Relaxed surfaces of PdIr5RhMn5Cr (I4mm)

Miller indices refer to the conventional cell with roughly a = 2.7 Å, c = 47.3 Å. A slab's termination, or an adsorbate's site, needn't be the most stable one. Unless it was free, the lattice is the bulk crystal's, which may come from another functional.

A (001) slab (2 Cr, 10 Ir, 10 Mn, 2 Pd and 2 Rh atoms), relaxed in r2SCAN with the first 14 atoms held:
26
Lattice="3.8683 0 0 0 3.8698 0 0 0 36.1287" pbc="T T F"
Pd 0 0 5.96
Pd 1.934 1.935 5.96
Mn 1.934 0 7.773
Mn 0 1.935 7.773
Ir 0 0 9.632
Ir 1.934 1.935 9.632
Mn 1.934 0 11.428
Mn 0 1.935 11.428
Ir 0 0 13.235
Ir 1.934 1.935 13.235
Mn 1.934 0 15.047
Mn 0 1.935 15.047
Ir 0 0 16.855
Ir 1.934 1.935 16.855
Mn 1.934 0 18.663
Mn 0 1.935 18.663
Ir 0 0 20.464
Ir 1.934 1.935 20.464
Mn 1.934 0 22.284
Mn 0 1.935 22.284
Ir 0 0 24.096
Ir 1.934 1.935 24.096
Cr 1.934 0 25.93
Cr 0 1.935 25.93
Rh 0 0 27.641
Rh 1.934 1.935 27.641

A (001) slab with N added as an adsorbate (8 Cr, 40 Ir, 40 Mn, 1 N, 8 Pd and 8 Rh atoms, net moment 1 μB), relaxed in r2SCAN with the first 56 atoms held:
105
Lattice="0 7.7395 0 -7.7365 -3.8698 0 0 0 36.1287" pbc="T T F"
Pd -5.802 -1.935 5.96
Pd -3.868 0 5.96
Pd 0 0 5.96
Pd -5.802 1.935 5.96
Pd -1.934 1.935 5.96
Pd -3.868 3.87 5.96
Pd 0 3.87 5.96
Pd -1.934 5.805 5.96
Mn -3.868 -1.935 7.773
Mn -5.802 0 7.773
Mn -1.934 0 7.773
Mn -3.868 1.935 7.773
Mn 0 1.935 7.773
Mn -5.802 3.87 7.773
Mn -1.934 3.87 7.773
Mn 0 5.805 7.773
Ir -5.802 -1.935 9.632
Ir -3.868 0 9.632
Ir 0 0 9.632
Ir -5.802 1.935 9.632
Ir -1.934 1.935 9.632
Ir -3.868 3.87 9.632
Ir 0 3.87 9.632
Ir -1.934 5.805 9.632
Mn -3.868 -1.935 11.428
Mn -5.802 0 11.428
Mn -1.934 0 11.428
Mn -3.868 1.935 11.428
Mn 0 1.935 11.428
Mn -5.802 3.87 11.428
Mn -1.934 3.87 11.428
Mn 0 5.805 11.428
Ir -5.802 -1.935 13.235
Ir -3.868 0 13.235
Ir 0 0 13.235
Ir -5.802 1.935 13.235
Ir -1.934 1.935 13.235
Ir -3.868 3.87 13.235
Ir 0 3.87 13.235
Ir -1.934 5.805 13.235
Mn -3.868 -1.935 15.047
Mn -5.802 0 15.047
Mn -1.934 0 15.047
Mn -3.868 1.935 15.047
Mn 0 1.935 15.047
Mn -5.802 3.87 15.047
Mn -1.934 3.87 15.047
Mn 0 5.805 15.047
Ir -5.802 -1.935 16.855
Ir -3.868 0 16.855
Ir 0 0 16.855
Ir -5.802 1.935 16.855
Ir -1.934 1.935 16.855
Ir -3.868 3.87 16.855
Ir 0 3.87 16.855
Ir -1.934 5.805 16.855
Mn -3.868 -1.935 18.661
Mn -5.802 0.001 18.661
Mn -1.935 -0.001 18.661
Mn -3.869 1.935 18.661
Mn 0 1.935 18.66
Mn -5.802 3.869 18.661
Mn -1.935 3.871 18.661
Mn 0 5.805 18.662
Ir -5.803 -1.935 20.461
Ir -3.868 0 20.463
Ir 0 0 20.462
Ir -5.802 1.935 20.465
Ir -1.933 1.935 20.461
Ir -3.868 3.87 20.463
Ir 0 3.87 20.462
Ir -1.934 5.805 20.465
Mn -3.873 -1.935 22.276
Mn -5.806 -0.005 22.28
Mn -1.93 0.005 22.28
Mn -3.863 1.935 22.276
Mn 0 1.935 22.28
Mn -5.806 3.874 22.28
Mn -1.93 3.865 22.28
Mn 0 5.805 22.278
Ir -5.804 -1.935 24.122
Ir -3.868 0 24.091
Ir 0 0.005 24.12
Ir -5.802 1.935 24.088
Ir -1.932 1.935 24.122
Ir -3.868 3.87 24.091
Ir 0 3.864 24.12
Ir -1.934 5.805 24.088
Cr -5.781 0.023 25.931
Cr -1.955 -0.023 25.931
Cr -3.879 1.935 25.906
Cr 0 1.935 25.901
Cr -5.781 3.847 25.931
Cr -1.955 3.893 25.931
Cr -3.857 5.805 25.906
Cr 0 5.805 25.89
Rh -5.709 -1.935 27.715
Rh -3.868 0 27.653
Rh -5.784 1.935 27.657
Rh -2.027 1.935 27.715
Rh -3.868 3.87 27.653
Rh 0 3.972 27.719
Rh -1.952 5.805 27.657
Rh 0 7.637 27.719
N 0.001 1.935 27.767

A (001) slab with O added as an adsorbate (8 Cr, 40 Ir, 40 Mn, 1 O, 8 Pd and 8 Rh atoms, net moment 0.2 μB), relaxed in r2SCAN with the first 56 atoms held:
105
Lattice="0 7.7395 0 -7.7365 -3.8698 0 0 0 36.1287" pbc="T T F"
Pd -5.802 -1.935 5.96
Pd -3.868 0 5.96
Pd 0 0 5.96
Pd -5.802 1.935 5.96
Pd -1.934 1.935 5.96
Pd -3.868 3.87 5.96
Pd 0 3.87 5.96
Pd -1.934 5.805 5.96
Mn -3.868 -1.935 7.773
Mn -5.802 0 7.773
Mn -1.934 0 7.773
Mn -3.868 1.935 7.773
Mn 0 1.935 7.773
Mn -5.802 3.87 7.773
Mn -1.934 3.87 7.773
Mn 0 5.805 7.773
Ir -5.802 -1.935 9.632
Ir -3.868 0 9.632
Ir 0 0 9.632
Ir -5.802 1.935 9.632
Ir -1.934 1.935 9.632
Ir -3.868 3.87 9.632
Ir 0 3.87 9.632
Ir -1.934 5.805 9.632
Mn -3.868 -1.935 11.428
Mn -5.802 0 11.428
Mn -1.934 0 11.428
Mn -3.868 1.935 11.428
Mn 0 1.935 11.428
Mn -5.802 3.87 11.428
Mn -1.934 3.87 11.428
Mn 0 5.805 11.428
Ir -5.802 -1.935 13.235
Ir -3.868 0 13.235
Ir 0 0 13.235
Ir -5.802 1.935 13.235
Ir -1.934 1.935 13.235
Ir -3.868 3.87 13.235
Ir 0 3.87 13.235
Ir -1.934 5.805 13.235
Mn -3.868 -1.935 15.047
Mn -5.802 0 15.047
Mn -1.934 0 15.047
Mn -3.868 1.935 15.047
Mn 0 1.935 15.047
Mn -5.802 3.87 15.047
Mn -1.934 3.87 15.047
Mn 0 5.805 15.047
Ir -5.802 -1.935 16.855
Ir -3.868 0 16.855
Ir 0 0 16.855
Ir -5.802 1.935 16.855
Ir -1.934 1.935 16.855
Ir -3.868 3.87 16.855
Ir 0 3.87 16.855
Ir -1.934 5.805 16.855
Mn -3.868 -1.935 18.659
Mn -5.802 0.001 18.66
Mn -1.934 0.001 18.66
Mn -7.736 1.935 18.661
Mn -3.868 1.935 18.662
Mn -0.001 1.935 18.661
Mn -5.802 3.869 18.66
Mn -1.934 3.869 18.66
Ir -5.802 -1.935 20.46
Ir -3.868 -0.003 20.46
Ir 0 0 20.461
Ir -5.801 1.935 20.462
Ir -1.936 1.935 20.462
Ir -3.868 3.873 20.46
Ir 0 3.87 20.461
Ir -1.935 5.805 20.46
Mn -7.734 -1.935 22.278
Mn -3.868 -1.935 22.281
Mn -5.803 -0.004 22.278
Mn -1.934 -0.004 22.278
Mn -3.868 1.935 22.278
Mn -5.803 3.873 22.278
Mn -1.934 3.873 22.278
Mn -0.002 5.805 22.278
Ir -5.808 -1.935 24.109
Ir -3.868 -0.004 24.101
Ir 0 0 24.096
Ir -5.804 1.935 24.086
Ir -1.933 1.935 24.086
Ir -3.868 3.874 24.101
Ir 0 3.87 24.096
Ir -1.929 5.805 24.109
Cr -3.868 -1.935 25.902
Cr -5.81 0.004 25.93
Cr -1.926 0.004 25.93
Cr -7.708 1.935 25.932
Cr -3.868 1.935 25.881
Cr -0.029 1.935 25.932
Cr -5.81 3.866 25.93
Cr -1.926 3.866 25.93
Rh 0 0 27.644
Rh -5.753 1.935 27.642
Rh -1.983 1.935 27.642
Rh 0 3.87 27.644
Rh -5.828 -1.935 27.708
Rh -3.868 0.031 27.719
Rh -3.868 3.838 27.719
Rh -1.909 5.805 27.708
O -3.868 -1.935 28.465

A (001) slab (8 Cr, 40 Ir, 40 Mn, 8 Pd and 8 Rh atoms), relaxed in r2SCAN with the first 56 atoms held:
104
Lattice="0 7.7395 0 -7.7365 -3.8698 0 0 0 36.1287" pbc="T T F"
Pd -5.802 -1.935 5.96
Pd -3.868 0 5.96
Pd 0 0 5.96
Pd -5.802 1.935 5.96
Pd -1.934 1.935 5.96
Pd -3.868 3.87 5.96
Pd 0 3.87 5.96
Pd -1.934 5.805 5.96
Mn -3.868 -1.935 7.773
Mn -5.802 0 7.773
Mn -1.934 0 7.773
Mn -3.868 1.935 7.773
Mn 0 1.935 7.773
Mn -5.802 3.87 7.773
Mn -1.934 3.87 7.773
Mn 0 5.805 7.773
Ir -5.802 -1.935 9.632
Ir -3.868 0 9.632
Ir 0 0 9.632
Ir -5.802 1.935 9.632
Ir -1.934 1.935 9.632
Ir -3.868 3.87 9.632
Ir 0 3.87 9.632
Ir -1.934 5.805 9.632
Mn -3.868 -1.935 11.428
Mn -5.802 0 11.428
Mn -1.934 0 11.428
Mn -3.868 1.935 11.428
Mn 0 1.935 11.428
Mn -5.802 3.87 11.428
Mn -1.934 3.87 11.428
Mn 0 5.805 11.428
Ir -5.802 -1.935 13.235
Ir -3.868 0 13.235
Ir 0 0 13.235
Ir -5.802 1.935 13.235
Ir -1.934 1.935 13.235
Ir -3.868 3.87 13.235
Ir 0 3.87 13.235
Ir -1.934 5.805 13.235
Mn -3.868 -1.935 15.047
Mn -5.802 0 15.047
Mn -1.934 0 15.047
Mn -3.868 1.935 15.047
Mn 0 1.935 15.047
Mn -5.802 3.87 15.047
Mn -1.934 3.87 15.047
Mn 0 5.805 15.047
Ir -5.802 -1.935 16.855
Ir -3.868 0 16.855
Ir 0 0 16.855
Ir -5.802 1.935 16.855
Ir -1.934 1.935 16.855
Ir -3.868 3.87 16.855
Ir 0 3.87 16.855
Ir -1.934 5.805 16.855
Mn -3.868 -1.935 18.663
Mn -5.802 0 18.663
Mn -1.934 0 18.663
Mn -3.868 1.935 18.663
Mn 0 1.935 18.663
Mn -5.802 3.87 18.663
Mn -1.934 3.87 18.663
Mn 0 5.805 18.663
Ir -5.802 -1.935 20.466
Ir -3.868 0 20.466
Ir 0 0 20.466
Ir -5.802 1.935 20.466
Ir -1.934 1.935 20.466
Ir -3.868 3.87 20.466
Ir 0 3.87 20.466
Ir -1.934 5.805 20.466
Mn -3.868 -1.935 22.287
Mn -5.802 0 22.287
Mn -1.934 0 22.287
Mn -3.868 1.935 22.286
Mn 0 1.935 22.286
Mn -5.802 3.87 22.287
Mn -1.934 3.87 22.287
Mn 0 5.805 22.286
Ir -5.803 -1.935 24.1
Ir -3.868 0 24.1
Ir 0 0 24.1
Ir -5.802 1.935 24.1
Ir -1.934 1.935 24.1
Ir -3.868 3.87 24.1
Ir 0 3.87 24.1
Ir -1.934 5.805 24.1
Cr -3.868 -1.935 25.934
Cr -5.803 0 25.937
Cr -1.934 0 25.937
Cr -7.736 1.935 25.937
Cr -3.868 1.935 25.935
Cr -0.001 1.935 25.937
Cr -5.803 3.87 25.937
Cr -1.934 3.87 25.937
Rh -5.803 -1.935 27.639
Rh -3.868 0 27.639
Rh 0 0 27.639
Rh -5.8 1.935 27.639
Rh -1.936 1.935 27.639
Rh -3.868 3.869 27.639
Rh 0 3.87 27.639
Rh -1.934 5.805 27.639
